Relaxed point defects in Ba3Ho2O6 (I4/mmm)

Each is one defect in a periodic cell, named by the atoms that it adds and removes. Nearby atoms may have rearranged, and its site needn't be the most stable one. Unless it was free, the lattice is the bulk crystal's, which may come from another functional.

Mo in place of one Ho atom (Ba15Ho9MoO30, charge +3), loosely relaxed in r2SCAN:
55
Lattice="8.7069 -4.3534 0 -4.3534 -8.7069 0 -2.1767 -2.1767 -10.7203" pbc="T T T"
Ba -2.168 -10.894 -10.673
Ba -2.164 -2.167 -10.66
Ba 2.185 -10.897 -10.621
Ba -2.163 -6.551 -10.622
Ba 2.159 -6.513 -10.618
O -4.358 -10.892 -9.048
O 0.016 -10.888 -9.024
O -2.161 -8.72 -9.029
O 2.167 -8.691 -8.995
O 4.374 -6.514 -9.008
O -2.175 -4.356 -9.012
O 2.194 -13.074 -8.911
O 4.353 -10.895 -8.903
O -0.01 -6.535 -8.876
O 2.175 -4.36 -8.939
Ho 4.348 -8.701 -8.585
Ho 0.006 -13.051 -8.542
Ho -4.328 -8.728 -8.54
Ho 0 -8.721 -8.519
Ho -0.003 -4.349 -8.533
Ba 6.528 -6.532 -6.871
Ba -2.205 -10.861 -6.75
Ba 2.144 -10.915 -6.784
Ba 2.231 -6.566 -6.778
Ba -2.154 -6.482 -6.785
O -4.24 -8.88 -6.457
O 4.351 -8.549 -6.493
O 4.449 -4.352 -6.454
O -0.181 -4.274 -6.452
O 0.018 -8.812 -6.418
O 2.41 -10.944 -4.189
O -2.395 -6.457 -4.189
O 2.224 -6.319 -4.179
O 2.135 -2.422 -4.169
O 6.511 -6.532 -4.085
Ba 4.287 -8.81 -3.971
Ba -4.289 -8.604 -3.958
Ba 0.104 -4.411 -3.954
Ba 4.249 -4.3 -3.948
Ba 0.007 -8.713 -3.85
Mo 6.528 -6.528 -2.309
Ho 2.206 -10.88 -2.132
Ho -2.195 -6.537 -2.132
Ho 2.166 -6.512 -2.119
Ho 2.188 -2.203 -2.117
O 0.003 -10.919 -1.906
O -2.214 -8.705 -1.946
O 2.224 -8.714 -1.92
O 0.002 -6.498 -1.908
O 4.672 -6.519 -1.901
O 6.541 -4.672 -1.906
O -2.187 -4.032 -1.904
O -0.317 -2.191 -1.926
O 4.359 -10.877 -1.627
O 2.177 -4.357 -1.609

Mo in place of one Ho atom (Ba15Ho9MoO30, charge +1, atomic moments summing to 1.6 μB), loosely relaxed in r2SCAN:
55
Lattice="8.7069 -4.3534 0 -4.3534 -8.7069 0 -2.1767 -2.1767 -10.7203" pbc="T T T"
Ba -2.17 -10.872 -10.711
Ba 2.243 -10.839 -10.703
Ba -2.23 -6.51 -10.703
Ba 2.16 -6.526 -10.662
Ba -2.164 -2.176 -10.679
O -4.342 -10.889 -9.093
O 0.028 -10.874 -9.082
O 2.209 -13.04 -9.003
O -2.181 -8.691 -8.979
O 2.166 -8.685 -8.958
O 4.366 -6.491 -8.989
O -2.169 -4.357 -8.995
O 2.191 -4.358 -8.858
O 4.355 -10.891 -8.787
O -0.01 -6.523 -8.817
Ho 0.042 -13.038 -8.565
Ho 4.357 -8.675 -8.592
Ho -4.351 -8.748 -8.524
Ho -0.011 -8.721 -8.539
Ho 0.001 -4.324 -8.539
Ba -2.179 -10.873 -6.759
Ba 2.141 -10.887 -6.773
Ba -2.174 -6.455 -6.834
Ba 2.238 -6.527 -6.815
Ba 6.524 -6.557 -6.706
O 0.024 -8.9 -6.451
O 4.375 -8.533 -6.489
O 4.502 -4.338 -6.475
O -0.176 -4.21 -6.463
O -4.321 -8.984 -6.442
O 2.115 -6.329 -4.259
O 2.264 -11.093 -4.199
O -2.019 -11.032 -4.208
O -2.276 -6.59 -4.247
O 6.493 -6.82 -4.041
Ba -4.337 -8.679 -3.908
Ba -0.047 -8.701 -3.891
Ba 4.41 -8.663 -3.897
Ba -0.034 -4.313 -3.902
Ba 4.332 -4.325 -3.923
Ho -2.193 -6.516 -2.169
Ho 2.17 -6.483 -2.192
Ho 2.197 -10.855 -2.146
Mo 6.523 -6.484 -2.117
Ho 2.175 -2.196 -2.147
O -0.14 -2.148 -2.062
O 2.203 -8.696 -1.976
O 4.482 -6.483 -2.02
O -2.18 -8.708 -1.889
O -2.19 -4.193 -1.938
O 0.023 -10.923 -1.756
O -0.014 -6.506 -1.819
O 6.533 -4.621 -1.758
O 4.346 -10.894 -1.695
O 2.15 -4.342 -1.612

Mo in place of one Ho atom (Ba15Ho9MoO30, charge -1, atomic moments summing to 3.2 μB), loosely relaxed in r2SCAN:
55
Lattice="8.7069 -4.3534 0 -4.3534 -8.7069 0 -2.1767 -2.1767 -10.7203" pbc="T T T"
O -4.352 -10.894 -9.166
O 2.202 -13.047 -9.056
O 0.021 -10.874 -9.078
O -2.197 -8.687 -8.954
O 4.37 -6.488 -8.958
O -2.151 -4.377 -8.954
O 2.154 -8.683 -8.879
O 2.2 -4.357 -8.847
O 4.338 -10.908 -8.748
Ho 0.047 -13.033 -8.581
Ho 4.365 -8.683 -8.622
O 0 -6.519 -8.622
Ho -4.37 -8.769 -8.543
Ho -0.03 -8.721 -8.533
Ho 0.013 -4.312 -8.535
Ba -2.215 -6.481 -6.872
Ba 2.149 -10.848 -6.814
Ba 2.259 -6.532 -6.849
Ba -2.185 -10.899 -6.732
Ba 6.511 -6.55 -6.723
O -4.369 -8.972 -6.452
O -0.029 -8.985 -6.459
O 4.406 -8.541 -6.488
O 4.51 -4.344 -6.489
O -0.086 -4.049 -6.464
O 2.123 -10.908 -4.265
O -2.04 -6.468 -4.317
O 2.081 -6.481 -4.268
O -2.051 -11.112 -4.217
O 6.504 -6.538 -4.102
Ba 0.003 -8.714 -3.925
Ba 4.457 -8.551 -3.858
Ba 4.47 -4.399 -3.888
Ba -0.123 -4.27 -3.893
Ba -4.49 -8.864 -3.838
Ho 2.2 -10.864 -2.186
Ho -2.184 -6.552 -2.236
Ho 2.146 -6.494 -2.176
Ho 2.202 -2.235 -2.152
O -2.179 -8.743 -1.967
O -0.027 -2.205 -1.953
O 2.194 -8.677 -1.854
O 4.366 -6.504 -1.937
Mo 6.519 -6.536 -1.935
O 6.527 -4.38 -1.932
O -2.19 -4.335 -1.913
O 4.363 -10.888 -1.808
O 0.027 -10.898 -1.706
O -0.027 -6.533 -1.734
O 2.165 -4.369 -1.543
Ba 0.017 -8.702 -0.016
Ba 4.395 -8.657 -0.031
Ba 4.424 -4.404 -0.02
Ba 8.671 -4.398 -0.035
Ba -0.081 -4.323 -0.025

Mo in place of one Ho atom (Ba15Ho9MoO30, charge -3), relaxed in r2SCAN:
55
Lattice="8.7069 -4.3534 0 -4.3534 -8.7069 0 -2.1767 -2.1767 -10.7203" pbc="T T T"
Ba 2.184 -10.863 -10.705
Ba 2.151 -6.559 -10.7
Ba -2.149 -6.528 -10.693
Ba -2.163 -2.207 -10.718
O -4.343 -10.893 -8.983
O -0.009 -10.871 -9.03
O -2.167 -8.72 -8.983
O 2.193 -4.349 -9.047
Ho 4.347 -8.707 -8.863
O 4.358 -10.917 -8.828
O 2.134 -8.701 -8.793
O 4.354 -6.487 -8.825
O -2.135 -4.387 -8.782
O 2.18 -13.044 -8.742
O 0.007 -6.553 -8.725
Ho -0.012 -13.011 -8.552
Ho -4.324 -8.729 -8.55
Ho 0.051 -4.363 -8.555
Ho -0.03 -8.737 -8.489
Ba 6.505 -6.621 -6.969
Ba 2.295 -10.782 -6.805
Ba 2.3 -6.568 -6.838
Ba -2.317 -6.436 -6.819
Ba -2.185 -10.924 -6.726
O 4.336 -8.737 -6.564
O 4.082 -4.311 -6.456
O 0.105 -4.172 -6.454
O 0.007 -8.961 -6.379
O -4.157 -8.669 -6.448
O 6.457 -6.481 -4.487
O 2.197 -11.202 -4.264
O 2.377 -6.624 -4.282
O -2.152 -6.159 -4.272
O -2.452 -10.872 -4.233
Ba 4.585 -8.444 -3.961
Ba -4.579 -8.988 -3.93
Ba 0.011 -8.723 -3.851
Ba 4.529 -4.521 -3.914
Ba -0.145 -4.179 -3.89
Ho 2.222 -10.916 -2.189
Ho -2.203 -6.501 -2.2
Ho 2.197 -6.532 -2.193
Ho 2.167 -2.199 -2.157
O 0.008 -10.906 -1.983
O -2.156 -8.676 -1.982
O 0.005 -6.511 -1.955
O 2.159 -8.747 -1.937
O 4.449 -6.535 -1.807
O 6.514 -4.541 -1.778
O 2.184 -4.37 -1.837
O -2.155 -4.164 -1.789
O -0.099 -2.184 -1.786
O 4.363 -10.892 -1.745
Mo 6.531 -6.534 -1.574
Ba -0.002 -8.698 -0.016

Mo in place of one Ho atom (Ba15Ho9MoO30, charge -2, atomic moments summing to 2.7 μB), loosely relaxed in r2SCAN:
55
Lattice="8.7069 -4.3534 0 -4.3534 -8.7069 0 -2.1767 -2.1767 -10.7203" pbc="T T T"
O -4.356 -10.883 -9.133
O 2.181 -13.052 -8.987
O 4.374 -6.516 -8.989
O 0.01 -10.903 -8.902
O -2.22 -8.687 -8.934
O -2.134 -4.373 -8.93
O 2.201 -4.357 -8.9
O 2.183 -8.702 -8.765
O 4.35 -10.906 -8.701
O 0.002 -6.497 -8.739
Ho 0.024 -13.077 -8.554
Ho -0.027 -8.7 -8.596
Ho 4.387 -8.691 -8.612
Ho -4.383 -8.758 -8.537
Ho 0.033 -4.305 -8.544
Ba 2.129 -10.841 -6.851
Ba -2.169 -6.518 -6.861
Ba -2.157 -10.86 -6.769
Ba 2.24 -6.559 -6.827
Ba 6.522 -6.565 -6.719
O -0.089 -8.826 -6.457
O 4.436 -8.501 -6.481
O 4.436 -4.45 -6.457
O -0.035 -4.119 -6.457
O -4.359 -8.97 -6.445
O -2.061 -10.991 -4.253
O 2.119 -10.903 -4.289
O 2.119 -6.564 -4.272
O -2.167 -6.383 -4.309
O 6.545 -6.56 -4.123
Ba -4.485 -8.865 -3.857
Ba 0.037 -8.702 -3.91
Ba 4.454 -8.566 -3.874
Ba 4.434 -4.442 -3.865
Ba -0.093 -4.279 -3.868
Ho 2.189 -10.892 -2.198
Ho -2.211 -6.525 -2.223
Ho 2.21 -2.194 -2.179
Ho 2.159 -6.515 -2.136
O -2.185 -8.707 -1.962
O 4.395 -6.525 -1.967
O 2.194 -8.721 -1.86
Mo 6.534 -6.545 -1.932
O 6.531 -4.397 -1.946
O -2.182 -4.331 -1.872
O -0.012 -2.189 -1.934
O 4.342 -10.897 -1.756
O -0.041 -6.524 -1.83
O 0.023 -10.894 -1.748
O 2.168 -4.341 -1.738
Ba 0.046 -8.673 -0.016
Ba 4.367 -8.63 -0.02
Ba 4.373 -4.438 -0.013
Ba 8.669 -4.403 -0.037
Ba -0.024 -4.343 -0.019

Mo in place of one Ho atom (Ba15Ho9MoO30, atomic moments summing to 2.4 μB), loosely relaxed in r2SCAN:
55
Lattice="8.7069 -4.3534 0 -4.3534 -8.7069 0 -2.1767 -2.1767 -10.7203" pbc="T T T"
Ba 2.188 -6.562 -10.703
Ba -2.164 -2.191 -10.706
O -4.333 -10.891 -9.122
O 0.025 -10.874 -9.117
O 2.211 -13.039 -9.002
O -2.181 -8.686 -8.954
O 4.371 -6.491 -8.979
O -2.164 -4.361 -8.968
O 2.163 -8.686 -8.936
O 2.193 -4.357 -8.86
O 4.351 -10.896 -8.755
O -0.002 -6.524 -8.693
Ho 0.041 -13.033 -8.586
Ho 4.355 -8.677 -8.584
Ho -4.352 -8.759 -8.528
Ho -0.013 -8.728 -8.53
Ho 0.006 -4.318 -8.532
Ba -2.193 -6.468 -6.856
Ba 2.146 -10.883 -6.791
Ba 2.243 -6.516 -6.837
Ba -2.179 -10.893 -6.744
Ba 6.516 -6.555 -6.729
O 4.38 -8.53 -6.47
O 4.478 -4.329 -6.491
O -0.133 -4.115 -6.456
O -4.338 -8.992 -6.441
O 0.026 -8.974 -6.446
O -2.187 -6.572 -4.27
O 2.054 -6.308 -4.279
O 2.236 -11.136 -4.23
O -2.015 -11.03 -4.209
O 6.438 -6.714 -4.078
Ba -4.364 -8.732 -3.874
Ba -0.051 -8.706 -3.894
Ba 4.43 -8.628 -3.857
Ba 4.368 -4.359 -3.912
Ba -0.061 -4.288 -3.885
Ho 2.201 -10.889 -2.17
Ho -2.186 -6.522 -2.183
Ho 2.153 -6.483 -2.206
Mo 6.523 -6.485 -2.107
Ho 2.187 -2.206 -2.142
O 2.184 -8.703 -2.021
O 4.384 -6.481 -2.005
O -0.055 -2.149 -2.026
O -2.165 -8.716 -1.893
O -2.177 -4.267 -1.916
O -0.021 -6.519 -1.764
O 6.557 -4.518 -1.792
O 0.035 -10.921 -1.735
O 4.354 -10.885 -1.721
O 2.145 -4.348 -1.574
Ba 0.011 -8.695 -0.012
Ba 4.413 -8.648 -0.014
Ba -0.071 -4.317 -0.009

Mo in place of one Ho atom (Ba15Ho9MoO30, charge +2, atomic moments summing to 0.9 μB), loosely relaxed in r2SCAN:
55
Lattice="8.7069 -4.3534 0 -4.3534 -8.7069 0 -2.1767 -2.1767 -10.7203" pbc="T T T"
Ba -2.171 -10.89 -10.691
Ba 2.202 -10.885 -10.662
Ba -2.181 -6.533 -10.657
Ba 2.176 -6.534 -10.655
Ba 6.527 -6.536 -10.694
O -4.363 -10.894 -9.057
O 0.019 -10.885 -9.04
O -2.165 -8.714 -9.029
O 2.167 -8.693 -8.974
O 4.375 -6.511 -8.997
O -2.176 -4.355 -8.997
O 2.196 -13.072 -8.908
O 4.355 -10.893 -8.868
O -0.011 -6.536 -8.853
O 2.179 -4.362 -8.933
Ho 4.347 -8.697 -8.57
Ho 0.009 -13.044 -8.548
Ho -4.328 -8.733 -8.54
Ho -0.006 -8.722 -8.519
Ho 0.002 -4.349 -8.54
Ba 6.533 -6.539 -6.878
Ba 2.133 -10.911 -6.786
Ba -2.159 -6.478 -6.792
Ba 2.244 -6.549 -6.788
Ba -2.199 -10.865 -6.744
O -4.25 -8.901 -6.456
O 4.358 -8.538 -6.481
O -0.161 -4.263 -6.457
O 4.434 -4.332 -6.457
O 0 -8.843 -6.419
O 2.376 -10.942 -4.199
O -2.361 -6.455 -4.204
O 2.215 -6.341 -4.194
O 2.145 -2.404 -4.176
O 6.512 -6.533 -4.131
Ba 4.307 -8.791 -3.918
Ba -4.301 -8.623 -3.921
Ba 0.084 -4.396 -3.915
Ba 4.263 -4.312 -3.906
Ba 0.004 -8.719 -3.824
Mo 6.529 -6.53 -2.361
Ho 2.198 -10.918 -2.136
Ho -2.185 -6.498 -2.14
Ho 2.205 -6.52 -2.128
Ho 2.148 -2.198 -2.121
O -0.011 -10.906 -1.879
O -2.2 -8.692 -1.941
O 2.208 -8.727 -1.907
O 0.017 -6.514 -1.889
O 4.597 -6.525 -1.898
O 6.536 -4.597 -1.908
O -2.175 -4.109 -1.892
O -0.24 -2.182 -1.922
O 4.36 -10.881 -1.644
O 2.175 -4.359 -1.61

Mo in place of one Ho atom (Ba15Ho9MoO30, charge +3), loosely relaxed in HSE06:
55
Lattice="8.7069 -4.3534 0 -4.3534 -8.7069 0 -2.1767 -2.1767 -10.7203" pbc="T T T"
Ba -2.169 -10.89 -10.658
Ba 2.183 -10.902 -10.609
Ba -2.158 -6.549 -10.608
Ba 2.155 -6.516 -10.605
Ba -2.163 -2.162 -10.648
O -4.357 -10.892 -9.044
O 0.016 -10.891 -9.017
O -2.159 -8.715 -9.019
O 2.167 -8.694 -8.988
O 4.372 -6.512 -9.007
O -2.174 -4.354 -9.01
O 2.195 -13.077 -8.899
O 4.353 -10.896 -8.89
O -0.006 -6.537 -8.86
O 2.174 -4.362 -8.925
Ho 4.349 -8.699 -8.584
Ho 0.005 -13.052 -8.536
Ho -4.326 -8.729 -8.534
Ho 0.001 -8.724 -8.512
Ho -0.004 -4.348 -8.53
Ba 6.528 -6.535 -6.87
Ba -2.207 -10.859 -6.755
Ba 2.138 -10.92 -6.787
Ba 2.234 -6.566 -6.784
Ba -2.154 -6.476 -6.79
O -4.243 -8.883 -6.459
O 4.353 -8.548 -6.498
O 4.446 -4.354 -6.456
O -0.179 -4.272 -6.456
O 0.021 -8.82 -6.419
O 2.404 -10.938 -4.198
O -2.386 -6.462 -4.2
O 2.21 -6.324 -4.191
O 2.142 -2.41 -4.178
O 6.513 -6.534 -4.071
Ba 4.295 -8.808 -3.977
Ba -4.288 -8.606 -3.968
Ba 0.1 -4.406 -3.963
Ba 4.247 -4.301 -3.955
Ba 0.008 -8.714 -3.86
Mo 6.527 -6.53 -2.313
Ho 2.21 -10.871 -2.148
Ho -2.198 -6.544 -2.149
Ho 2.156 -6.508 -2.138
Ho 2.196 -2.206 -2.133
O 0.009 -10.92 -1.903
O -2.215 -8.71 -1.948
O 2.224 -8.708 -1.922
O -0.004 -6.495 -1.905
O 4.686 -6.521 -1.901
O 6.539 -4.688 -1.909
O -2.185 -4.018 -1.897
O -0.333 -2.187 -1.922
O 4.36 -10.876 -1.634
O 2.177 -4.356 -1.616

Mo in place of one Ho atom (Ba15Ho9MoO30, charge +2, atomic moments summing to 0.9 μB), loosely relaxed in HSE06:
55
Lattice="8.7069 -4.3534 0 -4.3534 -8.7069 0 -2.1767 -2.1767 -10.7203" pbc="T T T"
Ba -2.172 -10.887 -10.678
Ba 6.53 -6.532 -10.684
Ba 2.198 -10.887 -10.649
Ba -2.176 -6.533 -10.646
Ba 2.175 -6.534 -10.644
O -4.36 -10.895 -9.05
O 0.017 -10.887 -9.031
O -2.164 -8.71 -9.017
O 2.168 -8.695 -8.966
O 4.373 -6.511 -8.994
O -2.176 -4.355 -8.993
O 2.197 -13.075 -8.895
O 4.353 -10.894 -8.857
O 2.178 -4.364 -8.917
O -0.007 -6.538 -8.84
Ho 4.348 -8.696 -8.568
Ho 0.009 -13.045 -8.541
Ho -4.328 -8.734 -8.532
Ho -0.006 -8.725 -8.512
Ho 0.002 -4.35 -8.534
Ba 6.535 -6.54 -6.884
Ba 2.129 -10.916 -6.788
Ba 2.244 -6.55 -6.794
Ba -2.158 -6.477 -6.798
Ba -2.201 -10.864 -6.746
O -4.255 -8.902 -6.455
O 4.363 -8.541 -6.485
O -0.157 -4.262 -6.457
O 4.432 -4.338 -6.457
O 0.001 -8.847 -6.421
O 2.369 -10.937 -4.209
O -2.355 -6.458 -4.214
O 2.203 -6.344 -4.206
O 2.149 -2.394 -4.184
O 6.515 -6.537 -4.115
Ba 4.306 -8.792 -3.931
Ba -4.299 -8.623 -3.927
Ba 0.084 -4.396 -3.924
Ba 4.263 -4.308 -3.916
Ba 0.006 -8.719 -3.836
Mo 6.528 -6.53 -2.367
Ho 2.199 -10.915 -2.152
Ho -2.187 -6.5 -2.156
Ho 2.201 -6.517 -2.147
Ho 2.15 -2.197 -2.135
O -0.008 -10.907 -1.878
O -2.199 -8.692 -1.941
O 2.209 -8.723 -1.909
O 0.013 -6.511 -1.887
O 4.608 -6.526 -1.899
O 6.537 -4.61 -1.908
O -2.177 -4.095 -1.889
O -0.253 -2.181 -1.918
O 4.359 -10.877 -1.653
O 2.177 -4.358 -1.62

Mo in place of one Ho atom (Ba15Ho9MoO30, charge +1, atomic moments summing to 1.7 μB), relaxed in HSE06:
55
Lattice="8.7069 -4.3534 0 -4.3534 -8.7069 0 -2.1767 -2.1767 -10.7203" pbc="T T T"
Ba -2.173 -10.87 -10.701
Ba 2.233 -10.847 -10.688
Ba -2.221 -6.515 -10.693
Ba -2.159 -2.169 -10.667
Ba 2.159 -6.522 -10.647
O -4.34 -10.888 -9.085
O 0.024 -10.879 -9.073
O 2.209 -13.043 -8.991
O -2.177 -8.688 -8.967
O 2.171 -8.687 -8.962
O 4.366 -6.493 -8.986
O -2.173 -4.358 -9.003
O 4.353 -10.888 -8.788
O -0.005 -6.525 -8.807
O 2.187 -4.358 -8.846
Ho 0.039 -13.041 -8.555
Ho 4.357 -8.673 -8.581
Ho -4.348 -8.746 -8.518
Ho -0.006 -8.723 -8.532
Ho -0.005 -4.325 -8.532
Ba -2.182 -10.873 -6.761
Ba 2.138 -10.889 -6.776
Ba -2.171 -6.46 -6.837
Ba 2.233 -6.525 -6.814
Ba 6.528 -6.557 -6.706
O 0.032 -8.899 -6.451
O 4.376 -8.537 -6.488
O 4.498 -4.342 -6.472
O -0.181 -4.209 -6.464
O -4.324 -8.977 -6.442
O -2.264 -6.589 -4.252
O 2.117 -6.332 -4.264
O 2.254 -11.097 -4.21
O -2.028 -11.024 -4.215
O 6.493 -6.824 -4.062
Ba -4.34 -8.677 -3.911
Ba -0.046 -8.696 -3.895
Ba 4.424 -8.655 -3.898
Ba -0.044 -4.309 -3.907
Ba 4.331 -4.324 -3.929
Ho 2.197 -10.855 -2.163
Ho -2.192 -6.517 -2.18
Ho 2.171 -6.483 -2.206
Ho 2.176 -2.196 -2.159
Mo 6.524 -6.481 -2.15
O -0.146 -2.149 -2.056
O 2.205 -8.695 -1.976
O 4.49 -6.482 -2.01
O -2.181 -8.71 -1.888
O -2.191 -4.196 -1.935
O 0.024 -10.924 -1.758
O -0.013 -6.506 -1.818
O 6.534 -4.624 -1.768
O 4.346 -10.892 -1.698
O 2.153 -4.342 -1.612

Mo in place of one Ho atom (Ba15Ho9MoO30, atomic moments summing to 2.5 μB), loosely relaxed in HSE06:
55
Lattice="8.7069 -4.3534 0 -4.3534 -8.7069 0 -2.1767 -2.1767 -10.7203" pbc="T T T"
Ba 2.186 -6.558 -10.701
Ba -2.165 -2.189 -10.701
O -4.336 -10.888 -9.117
O 0.024 -10.881 -9.104
O 2.21 -13.043 -8.998
O 4.37 -6.496 -8.979
O -2.17 -4.362 -8.974
O -2.178 -8.681 -8.944
O 2.169 -8.689 -8.943
O 4.349 -10.892 -8.767
O 2.189 -4.361 -8.848
O 0.003 -6.525 -8.689
Ho 0.04 -13.04 -8.576
Ho 4.355 -8.675 -8.573
Ho -4.35 -8.755 -8.523
Ho -0.008 -8.731 -8.527
Ho 0.001 -4.316 -8.529
Ba -2.194 -6.471 -6.861
Ba 2.145 -10.89 -6.783
Ba 2.241 -6.515 -6.832
Ba -2.185 -10.893 -6.742
Ba 6.522 -6.554 -6.718
O 0.031 -8.969 -6.453
O 4.38 -8.537 -6.476
O 4.478 -4.338 -6.491
O -0.138 -4.109 -6.464
O -4.339 -8.982 -6.445
O -2.184 -6.571 -4.274
O 2.055 -6.312 -4.278
O 2.227 -11.137 -4.231
O -2.019 -11.024 -4.214
O 6.454 -6.735 -4.086
Ba -4.368 -8.732 -3.876
Ba -0.049 -8.703 -3.896
Ba 4.45 -8.613 -3.852
Ba 4.368 -4.36 -3.917
Ba -0.075 -4.278 -3.891
Ho 2.201 -10.891 -2.179
Ho -2.185 -6.521 -2.194
Ho 2.157 -6.482 -2.212
Ho 2.184 -2.205 -2.153
Mo 6.526 -6.479 -2.129
O 2.188 -8.703 -2.014
O 4.391 -6.475 -1.998
O -0.059 -2.144 -2.025
O -2.164 -8.717 -1.89
O -2.182 -4.27 -1.915
O -0.022 -6.517 -1.758
O 6.552 -4.526 -1.792
O 0.035 -10.922 -1.732
O 4.354 -10.888 -1.72
O 2.145 -4.345 -1.577
Ba 0.009 -8.696 -0.002
Ba 4.413 -8.653 -0.01
Ba -0.071 -4.315 -0.019

Mo in place of one Ho atom (Ba15Ho9MoO30, charge -1, atomic moments summing to 3.2 μB), loosely relaxed in HSE06:
55
Lattice="8.7069 -4.3534 0 -4.3534 -8.7069 0 -2.1767 -2.1767 -10.7203" pbc="T T T"
O -4.352 -10.894 -9.155
O 2.202 -13.051 -9.054
O 0.02 -10.876 -9.069
O 4.37 -6.492 -8.955
O -2.195 -8.681 -8.946
O 2.155 -8.684 -8.874
O -2.154 -4.375 -8.945
O 2.201 -4.361 -8.838
O 4.338 -10.906 -8.746
Ho 0.049 -13.036 -8.572
Ho 4.364 -8.683 -8.612
O 0.003 -6.521 -8.623
Ho -4.369 -8.768 -8.537
Ho -0.028 -8.724 -8.522
Ho 0.011 -4.312 -8.526
Ba -2.217 -6.481 -6.87
Ba 2.259 -6.531 -6.85
Ba 2.152 -10.853 -6.806
Ba -2.185 -10.904 -6.729
Ba 6.513 -6.55 -6.72
O -4.37 -8.967 -6.453
O -0.025 -8.979 -6.456
O 4.407 -8.541 -6.488
O 4.511 -4.348 -6.489
O -0.088 -4.046 -6.465
O 2.123 -10.91 -4.266
O -2.046 -6.457 -4.315
O 2.082 -6.483 -4.271
O -2.057 -11.104 -4.222
O 6.503 -6.541 -4.123
Ba 0.005 -8.711 -3.922
Ba 4.469 -8.549 -3.859
Ba 4.475 -4.41 -3.895
Ba -0.128 -4.259 -3.901
Ba -4.503 -8.871 -3.838
Ho 2.2 -10.868 -2.196
Ho -2.184 -6.547 -2.243
Ho 2.149 -6.494 -2.188
Ho 2.199 -2.235 -2.164
O -2.182 -8.743 -1.964
Mo 6.519 -6.536 -1.971
O -0.036 -2.203 -1.957
O 2.196 -8.677 -1.854
O 4.376 -6.508 -1.942
O 6.528 -4.39 -1.935
O -2.191 -4.325 -1.913
O 4.362 -10.888 -1.805
O 0.027 -10.901 -1.708
O -0.027 -6.527 -1.732
O 2.167 -4.368 -1.549
Ba 0.014 -8.702 -0.01
Ba 4.402 -8.655 -0.024
Ba 4.433 -4.412 -0.025
Ba 8.666 -4.406 -0.029
Ba -0.087 -4.311 -0.029

Mo in place of one Ho atom (Ba15Ho9MoO30, charge -2, atomic moments summing to 2.7 μB), relaxed in HSE06:
55
Lattice="8.7069 -4.3534 0 -4.3534 -8.7069 0 -2.1767 -2.1767 -10.7203" pbc="T T T"
O -4.348 -10.886 -9.14
O 2.178 -13.051 -9
O 4.367 -6.519 -9.002
O 0.01 -10.907 -8.864
O -2.222 -8.684 -8.905
O -2.131 -4.376 -8.936
O 2.203 -4.361 -8.894
O 4.346 -10.906 -8.708
O 2.188 -8.703 -8.742
O 0.007 -6.494 -8.736
Ho -0.024 -8.698 -8.597
Ho 4.39 -8.69 -8.602
Ho 0.025 -13.084 -8.541
Ho -4.388 -8.761 -8.531
Ho 0.034 -4.304 -8.53
Ba 2.124 -10.838 -6.856
Ba -2.166 -6.519 -6.865
Ba -2.154 -10.851 -6.767
Ba 2.238 -6.565 -6.822
Ba 6.522 -6.57 -6.707
O -4.374 -8.974 -6.45
O -0.085 -8.81 -6.461
O 4.453 -8.495 -6.483
O 4.441 -4.476 -6.456
O -0.038 -4.11 -6.456
O -2.06 -10.968 -4.257
O 2.12 -10.908 -4.294
O 2.113 -6.572 -4.265
O -2.168 -6.389 -4.31
O 6.551 -6.565 -4.126
Ba -4.499 -8.88 -3.855
Ba 0.042 -8.688 -3.913
Ba 4.461 -8.555 -3.874
Ba 4.438 -4.452 -3.865
Ba -0.1 -4.271 -3.866
Ho 2.187 -10.893 -2.213
Ho -2.214 -6.525 -2.234
Ho 2.214 -2.19 -2.193
Ho 2.159 -6.516 -2.133
O 4.407 -6.523 -1.988
Mo 6.533 -6.545 -1.962
O 6.529 -4.407 -1.955
O -2.184 -8.708 -1.938
O 2.189 -8.723 -1.87
O -2.188 -4.321 -1.876
O -0.019 -2.19 -1.937
O 4.338 -10.892 -1.754
O -0.048 -6.522 -1.833
O 2.171 -4.337 -1.761
O 0.026 -10.896 -1.732
Ba 0.059 -8.663 -0.004
Ba 4.356 -8.613 -0.023
Ba 4.376 -4.456 -0.015
Ba 8.66 -4.409 -0.032
Ba -0.018 -4.347 -0.026

Mo in place of one Ho atom (Ba15Ho9MoO30, charge -3), relaxed in HSE06:
55
Lattice="8.7069 -4.3534 0 -4.3534 -8.7069 0 -2.1767 -2.1767 -10.7203" pbc="T T T"
Ba -2.177 -10.875 -10.717
Ba 2.161 -10.862 -10.691
Ba 2.145 -6.574 -10.693
Ba -2.147 -6.516 -10.687
Ba -2.136 -2.209 -10.713
O -0.001 -10.876 -8.994
O 2.191 -4.363 -8.997
O -4.339 -10.889 -8.933
O -2.162 -8.707 -8.948
O 4.351 -10.906 -8.82
O 2.135 -8.701 -8.798
Ho 4.345 -8.709 -8.781
O 4.358 -6.5 -8.808
O -2.139 -4.38 -8.774
O 2.183 -13.048 -8.744
O 0.008 -6.555 -8.725
Ho -0.014 -13.022 -8.553
Ho -4.317 -8.716 -8.551
Ho -0.028 -8.738 -8.477
Ho 0.051 -4.365 -8.546
Ba 6.524 -6.601 -6.993
Ba 2.285 -10.8 -6.788
Ba 2.279 -6.542 -6.832
Ba -2.318 -6.448 -6.804
Ba -2.183 -10.935 -6.73
O 4.33 -8.749 -6.558
O -4.167 -8.653 -6.451
O 4.105 -4.317 -6.46
O 0.125 -4.195 -6.453
O -0.003 -8.944 -6.379
O 6.459 -6.482 -4.534
O 2.174 -11.231 -4.26
O -2.451 -10.855 -4.25
O 2.356 -6.655 -4.291
O -2.133 -6.123 -4.266
Ba -4.581 -9.017 -3.955
Ba 4.597 -8.406 -3.975
Ba 0.013 -8.725 -3.862
Ba 4.544 -4.534 -3.93
Ba -0.148 -4.163 -3.906
Ho 2.219 -10.903 -2.197
Ho -2.202 -6.509 -2.206
Ho 2.191 -6.533 -2.205
Ho 2.165 -2.206 -2.174
O 0.022 -10.935 -1.965
O 2.136 -8.753 -1.952
O -2.139 -8.669 -2.019
O -0.013 -6.49 -1.932
O 2.177 -4.371 -1.85
O 4.362 -10.888 -1.761
O 4.396 -6.533 -1.822
O 6.532 -4.621 -1.814
O -2.168 -4.08 -1.824
O -0.051 -2.178 -1.803
Mo 6.531 -6.531 -1.606
